Relaxed crystal structures

Lu4Al2O9 (P21/c), relaxed in PBE0:
{"group": "P2_1/c", "cell": {"a": 7.215, "b": 10.294, "c": 11.052, "beta": 108.1}, "sites": [["Lu", "4e", 0.0217, 0.1004, 0.3037], ["Lu", "4e", 0.1599, 0.6216, 0.5811], ["Lu", "4e", 0.3424, 0.1279, 0.9412], ["Lu", "4e", 0.478, 0.6136, 0.2159], ["Al", "4e", 0.2157, 0.1742, 0.6276], ["Al", "4e", 0.3451, 0.6714, 0.8884], ["O", "4e", 0.0717, 0.2329, 0.4813], ["O", "4e", 0.0775, 0.5073, 0.3927], ["O", "4e", 0.2055, 0.7461, 0.2525], ["O", "4e", 0.2114, 0.009, 0.6518], ["O", "4e", 0.2308, 0.2451, 0.2704], ["O", "4e", 0.3085, 0.5082, 0.8472], ["O", "4e", 0.3638, 0.7319, 0.0396], ["O", "4e", 0.4339, 0.2389, 0.6162], ["O", "4e", 0.4361, 0.5074, 0.6094]]}
